Relaxed structures from a DFT study of the gas-phase protolysis Rh(CH2CHCH2)(CO)2 + CH3OH → Rh(CH3O)(CO)2 + CH3CHCH2

They can include metastable forms and fragments. Learned potentials proposed many of the starting structures.

The products' complex (6 C, 9 H, 3 O and 1 Rh atoms, singlet), relaxed in ωB97X-D3(BJ):
19
pbc="F F F"
Rh -0.722 0.371 0.187
C 0.668 -0.973 1.413
H 0.685 -0.637 2.456
H 0.147 -1.906 1.185
C 1.472 -0.387 0.474
H 1.525 -0.864 -0.51
C 2.445 0.725 0.747
H 3.472 0.321 0.715
H 2.287 1.18 1.736
C -2.115 1.307 -0.688
O -2.944 1.879 -1.215
C -0.531 1.739 1.44
O -0.403 2.565 2.222
C -1.7 -1.36 -2.05
H -2.756 -1.34 -1.708
H -1.594 -0.596 -2.849
H -1.534 -2.347 -2.523
O -0.785 -1.186 -1.007
H 2.38 1.509 -0.022
